Relaxed surfaces of Ac2TeSb (R-3m)

Miller indices refer to the conventional cell with roughly a = 4.7 Å, c = 23.2 Å. A slab's termination, or an adsorbate's site, needn't be the most stable one. Unless it was free, the lattice is the bulk crystal's, which may come from another functional.

A (10-14) slab (6 Ac, 3 Sb and 3 Te atoms), relaxed in r2SCAN:
12
Lattice="4.7809 0 0 0 9.5556 0 0 0 22.65" pbc="T T F"
Te 2.39 2.392 7.842
Sb 2.39 7.146 7.837
Ac 0 4.853 8.092
Ac 0 9.467 8.11
Sb 0 0 11.325
Te 0 4.778 11.325
Ac 2.39 7.224 11.298
Ac 2.39 2.332 11.352
Ac 0 0.088 14.54
Ac 0 4.702 14.558
Sb 2.39 2.409 14.813
Te 2.39 7.164 14.808

A (10-14) slab with H added as an adsorbate (12 Ac, 1 H, 6 Sb and 6 Te atoms), relaxed in r2SCAN with the first 16 atoms held:
25
Lattice="-9.5618 0 0 -4.7809 -9.5556 0 0 0 22.65" pbc="T T F"
Te -11.952 -7.164 6.592
Te -7.171 -7.164 6.592
Sb -7.171 -2.409 6.587
Sb -2.39 -2.409 6.587
Ac -9.562 -4.702 6.842
Ac -4.781 -4.702 6.842
Ac -9.562 -0.088 6.86
Ac -4.781 -0.088 6.86
Ac -7.171 -2.332 10.048
Ac -2.39 -2.332 10.048
Ac -11.952 -7.224 10.102
Ac -7.171 -7.224 10.102
Te -9.562 -4.778 10.075
Te -4.781 -4.778 10.075
Sb -4.781 0 10.075
Sb 0 0 10.075
Ac -9.562 -9.547 13.277
Ac -9.562 -4.769 13.299
Ac -4.78 -9.232 13.422
Sb -11.742 -7.145 13.411
Sb -7.382 -7.145 13.412
Ac -4.781 -5.11 13.472
Te -7.162 -2.399 13.554
Te -2.399 -2.398 13.554
H -4.78 -7.169 14.613

A (10-14) slab with H added as an adsorbate (12 Ac, 1 H, 6 Sb and 6 Te atoms), relaxed in r2SCAN with the first 16 atoms held:
25
Lattice="-9.5618 0 0 -4.7809 -9.5556 0 0 0 22.65" pbc="T T F"
Te -11.952 -7.164 6.592
Te -7.171 -7.164 6.592
Sb -7.171 -2.409 6.587
Sb -2.39 -2.409 6.587
Ac -9.562 -4.702 6.842
Ac -4.781 -4.702 6.842
Ac -9.562 -0.088 6.86
Ac -4.781 -0.088 6.86
Ac -7.171 -2.332 10.048
Ac -2.39 -2.332 10.048
Ac -11.952 -7.224 10.102
Ac -7.171 -7.224 10.102
Te -9.562 -4.778 10.075
Te -4.781 -4.778 10.075
Sb -4.781 0 10.075
Sb 0 0 10.075
Ac -9.561 -9.465 13.301
Ac -4.78 -9.503 13.306
Ac -4.78 -4.874 13.33
Sb -11.977 -7.179 13.52
Sb -7.144 -7.18 13.519
Te -7.131 -2.38 13.497
Te -2.428 -2.38 13.499
Ac -9.56 -4.835 13.721
H -9.546 -4.431 15.892

A (10-14) slab (12 Ac, 6 Sb and 6 Te atoms), relaxed in r2SCAN with the first 16 atoms held:
24
Lattice="-9.5618 0 0 -4.7809 -9.5556 0 0 0 22.65" pbc="T T F"
Te -11.952 -7.164 6.592
Te -7.171 -7.164 6.592
Sb -7.171 -2.409 6.587
Sb -2.39 -2.409 6.587
Ac -9.562 -4.702 6.842
Ac -4.781 -4.702 6.842
Ac -9.562 -0.088 6.86
Ac -4.781 -0.088 6.86
Ac -7.171 -2.332 10.048
Ac -2.39 -2.332 10.048
Ac -11.952 -7.224 10.102
Ac -7.171 -7.224 10.102
Te -9.562 -4.778 10.075
Te -4.781 -4.778 10.075
Sb -4.781 0 10.075
Sb 0 0 10.075
Ac -9.562 -9.466 13.285
Ac -4.781 -9.466 13.285
Ac -9.562 -4.86 13.304
Ac -4.781 -4.858 13.303
Sb -11.953 -7.148 13.563
Sb -7.171 -7.148 13.563
Te -7.171 -2.393 13.559
Te -2.39 -2.393 13.559

A (10-14) slab with CO added as an adsorbate (12 Ac, 1 C, 1 O, 6 Sb and 6 Te atoms), relaxed in r2SCAN with the first 16 atoms held:
26
Lattice="-9.5618 0 0 -4.7809 -9.5556 0 0 0 22.65" pbc="T T F"
Te -11.952 -7.164 6.592
Te -7.171 -7.164 6.592
Sb -7.171 -2.409 6.587
Sb -2.39 -2.409 6.587
Ac -9.562 -4.702 6.842
Ac -4.781 -4.702 6.842
Ac -9.562 -0.088 6.86
Ac -4.781 -0.088 6.86
Ac -7.171 -2.332 10.048
Ac -2.39 -2.332 10.048
Ac -11.952 -7.224 10.102
Ac -7.171 -7.224 10.102
Te -9.562 -4.778 10.075
Te -4.781 -4.778 10.075
Sb -4.781 0 10.075
Sb 0 0 10.075
Ac -9.562 -9.532 13.299
Ac -9.562 -4.786 13.315
Sb -11.813 -7.144 13.428
Sb -7.31 -7.144 13.428
Ac -4.781 -9.284 13.499
Ac -4.781 -5.007 13.542
Te -7.165 -2.398 13.536
Te -2.397 -2.398 13.536
C -4.781 -7.301 15.222
O -4.781 -6.28 15.862

A (10-14) slab with CO added as an adsorbate (12 Ac, 1 C, 1 O, 6 Sb and 6 Te atoms), relaxed in r2SCAN with the first 16 atoms held:
26
Lattice="-9.5618 0 0 -4.7809 -9.5556 0 0 0 22.65" pbc="T T F"
Te -11.952 -7.164 6.592
Te -7.171 -7.164 6.592
Sb -7.171 -2.409 6.587
Sb -2.39 -2.409 6.587
Ac -9.562 -4.702 6.842
Ac -4.781 -4.702 6.842
Ac -9.562 -0.088 6.86
Ac -4.781 -0.088 6.86
Ac -7.171 -2.332 10.048
Ac -2.39 -2.332 10.048
Ac -11.952 -7.224 10.102
Ac -7.171 -7.224 10.102
Te -9.562 -4.778 10.075
Te -4.781 -4.778 10.075
Sb -4.781 0 10.075
Sb 0 0 10.075
Ac -4.782 -9.458 13.293
Ac -9.563 -4.842 13.309
Ac -4.781 -4.829 13.312
Ac -9.562 -9.438 13.353
Sb -11.966 -7.12 13.548
Sb -7.158 -7.119 13.547
Te -7.184 -2.386 13.55
Te -2.379 -2.386 13.55
C -9.564 -8.385 15.964
O -9.562 -7.879 16.984
